Relaxed crystal structures

MgNiBr4 (R-3m), relaxed in r2SCAN+rVV10:
{"group": "R-3m", "cell": {"a": 3.727, "c": 37.14}, "sites": [["Mg", "3a", 0, 0, 0], ["Ni", "3b", 0, 0, 0.5], ["Br", "6c", 0, 0, 0.1293], ["Br", "6c", 0, 0, 0.292]]}

CsNiBr3 (P63/mmc), relaxed in r2SCAN+rVV10:
{"group": "P6_3/mmc", "cell": {"a": 7.441, "c": 6.197}, "sites": [["Cs", "2d", "1/3", "2/3", 0.75], ["Ni", "2a", 0, 0, 0], ["Br", "6h", 0.1574, 0.3148, 0.25]]}

MgNiO2 (P4/mmm), relaxed in r2SCAN+rVV10:
{"group": "P4/mmm", "cell": {"a": 2.947, "c": 4.16}, "sites": [["Ni", "1a", 0, 0, 0], ["Mg", "1d", 0.5, 0.5, 0.5], ["O", "1c", 0.5, 0.5, 0], ["O", "1b", 0, 0, 0.5]]}

MgNiO2 (P4/mmm), relaxed in HSE06+D3:
{"group": "P4/mmm", "cell": {"a": 2.93, "c": 4.135}, "sites": [["Ni", "1a", 0, 0, 0], ["Mg", "1d", 0.5, 0.5, 0.5], ["O", "1c", 0.5, 0.5, 0], ["O", "1b", 0, 0, 0.5]]}

Mg3NiO4 (Pm-3m), relaxed in r2SCAN+rVV10:
{"group": "Pm-3m", "cell": {"a": 4.178}, "sites": [["Ni", "1a", 0, 0, 0], ["Mg", "3c", 0, 0.5, 0.5], ["O", "3d", 0.5, 0, 0], ["O", "1b", 0.5, 0.5, 0.5]]}

MgTiBr4 (R-3m), relaxed in r2SCAN+rVV10:
{"group": "R-3m", "cell": {"a": 3.811, "c": 37.626}, "sites": [["Mg", "3a", 0, 0, 0], ["Ti", "3b", 0, 0, 0.5], ["Br", "6c", 0, 0, 0.126], ["Br", "6c", 0, 0, 0.2933]]}

NiS (Fm-3m), relaxed in r2SCAN+rVV10:
{"group": "Fm-3m", "cell": {"a": 4.804}, "sites": [["Ni", "4a", 0, 0, 0], ["S", "4b", 0.5, 0.5, 0.5]]}

Ni2SBr2 (P-3m1), relaxed in r2SCAN+rVV10:
{"group": "P-3m1", "cell": {"a": 3.54, "c": 8.849}, "sites": [["S", "1a", 0, 0, 0], ["Ni", "2d", "1/3", "2/3", 0.1521], ["Br", "2d", "1/3", "2/3", 0.6844]]}

Ni2SBr2 (P63/mmc), relaxed in r2SCAN+rVV10:
{"group": "P6_3/mmc", "cell": {"a": 3.555, "c": 17.592}, "sites": [["S", "2c", "1/3", "2/3", 0.25], ["Ni", "4e", 0, 0, 0.1745], ["Br", "4f", "1/3", "2/3", 0.9075]]}

Ni4S3Br2 (R-3m), relaxed in r2SCAN+rVV10:
{"group": "R-3m", "cell": {"a": 3.496, "c": 42.786}, "sites": [["S", "3a", 0, 0, 0], ["Ni", "6c", 0, 0, 0.3651], ["S", "6c", 0, 0, 0.7294], ["Ni", "6c", 0, 0, 0.4273], ["Br", "6c", 0, 0, 0.1284]]}

Ni3S2Br2 (P63mc), relaxed in r2SCAN+rVV10:
{"group": "P6_3mc", "cell": {"a": 3.512, "c": 23.124}, "sites": [["Ni", "2b", "1/3", "2/3", 0.25], ["Ni", "2b", "1/3", "2/3", 0.365], ["Ni", "2b", "1/3", "2/3", 0.633], ["S", "2a", 0, 0, 0.1915], ["S", "2b", "1/3", "2/3", 0.8073], ["Br", "2b", "1/3", "2/3", 0.0699], ["Br", "2a", 0, 0, 0.4284]]}

Ni2SeBr2 (P-3m1), relaxed in r2SCAN+rVV10:
{"group": "P-3m1", "cell": {"a": 3.608, "c": 8.978}, "sites": [["Se", "1a", 0, 0, 0], ["Ni", "2d", "1/3", "2/3", 0.1632], ["Br", "2d", "1/3", "2/3", 0.6808]]}

Ni2SeBr2 (P-3m1), relaxed in HSE06+D3:
{"group": "P-3m1", "cell": {"a": 3.599, "c": 8.909}, "sites": [["Se", "1a", 0, 0, 0], ["Ni", "2d", "1/3", "2/3", 0.1656], ["Br", "2d", "1/3", "2/3", 0.6766]]}

Mg3NiO4 (Pm-3m), relaxed in HSE06+D3:
{"group": "Pm-3m", "cell": {"a": 4.144}, "sites": [["Ni", "1a", 0, 0, 0], ["Mg", "3c", 0, 0.5, 0.5], ["O", "3d", 0.5, 0, 0], ["O", "1b", 0.5, 0.5, 0.5]]}

Ni2SeBr2 (P63/mmc), relaxed in r2SCAN+rVV10:
{"group": "P6_3/mmc", "cell": {"a": 3.641, "c": 17.673}, "sites": [["Se", "2c", "1/3", "2/3", 0.25], ["Ni", "4e", 0, 0, 0.1703], ["Br", "4f", "1/3", "2/3", 0.909]]}
